Relaxed crystal structures

CaH4B2O6 (C2/c), relaxed in r2SCAN+rVV10:
{"group": "C2/c", "cell": {"a": 9.966, "b": 9.453, "c": 4.41, "beta": 91.2}, "sites": [["Ca", "4e", 0, 0.2109, 0.25], ["H", "8f", 0.1141, 0.4769, 0.3681], ["H", "8f", 0.2036, 0.2823, 0.7263], ["B", "8f", 0.2084, 0.0694, 0.8118], ["O", "8f", 0.1433, 0.2023, 0.7057], ["O", "8f", 0.1411, 0.4173, 0.1974], ["O", "8f", 0.1666, 0.0494, 0.1242]]}

HBO2 (Cc), relaxed in r2SCAN+rVV10:
{"group": "Cc", "cell": {"a": 6.626, "b": 5.757, "c": 4.227, "beta": 138.04}, "sites": [["B", "4a", 0, 0.1439, 0], ["O", "4a", 0.0744, 0.0925, 0.4256], ["O", "4a", 0.1858, 0.3178, 0.0812], ["H", "4a", 0.127, 0.2205, 0.6351]]}

HBO2 (Cc), relaxed in r2SCAN:
{"group": "Cc", "cell": {"a": 6.61, "b": 5.834, "c": 4.236, "beta": 137.51}, "sites": [["B", "4a", 0, 0.1445, 0], ["O", "4a", 0.0685, 0.0909, 0.418], ["O", "4a", 0.1903, 0.3134, 0.0874], ["H", "4a", 0.1344, 0.2139, 0.6394]]}

HBO2 (P41), relaxed in r2SCAN+rVV10:
{"group": "P4_1", "cell": {"a": 4.417, "c": 5.411}, "sites": [["B", "4a", 0.306, 0.8391, 0.995], ["O", "4a", 0.2234, 0.6554, 0.2216], ["O", "4a", 0.1549, 0.7219, 0.7877], ["H", "4a", 0.2906, 0.7405, 0.3794]]}

HBO2 (Pc), relaxed in r2SCAN+rVV10:
{"group": "Pn", "cell": {"a": 4.233, "b": 4.468, "c": 5.709, "beta": 90.98}, "sites": [["B", "2a", 0.995, 0.8219, 0.118], ["B", "2a", 0.0204, 0.2914, 0.3649], ["O", "2a", 0.3501, 0.8009, 0.0977], ["O", "2a", 0.3508, 0.2863, 0.4087], ["O", "2a", 0.9057, 0.114, 0.1771], ["O", "2a", 0.9049, 0.6089, 0.3296], ["H", "2a", 0.4436, 0.9878, 0.1611], ["H", "2a", 0.6729, 0.5984, 0.3328]]}

HBO2 (Pna21), relaxed in r2SCAN+rVV10:
{"group": "Pna2_1", "cell": {"a": 4.514, "b": 5.772, "c": 4.141}, "sites": [["B", "4a", 0.0523, 0.1124, 0.015], ["O", "4a", 0.0398, 0.092, 0.352], ["O", "4a", 0.3684, 0.1745, 0.9055], ["H", "4a", 0.3781, 0.1648, 0.6685]]}

HBO2 (Pna21), relaxed in r2SCAN:
{"group": "Pna2_1", "cell": {"a": 4.546, "b": 5.836, "c": 4.155}, "sites": [["B", "4a", 0.0491, 0.1122, 0.015], ["O", "4a", 0.0371, 0.0907, 0.3507], ["O", "4a", 0.3619, 0.1788, 0.9059], ["H", "4a", 0.371, 0.1697, 0.6701]]}
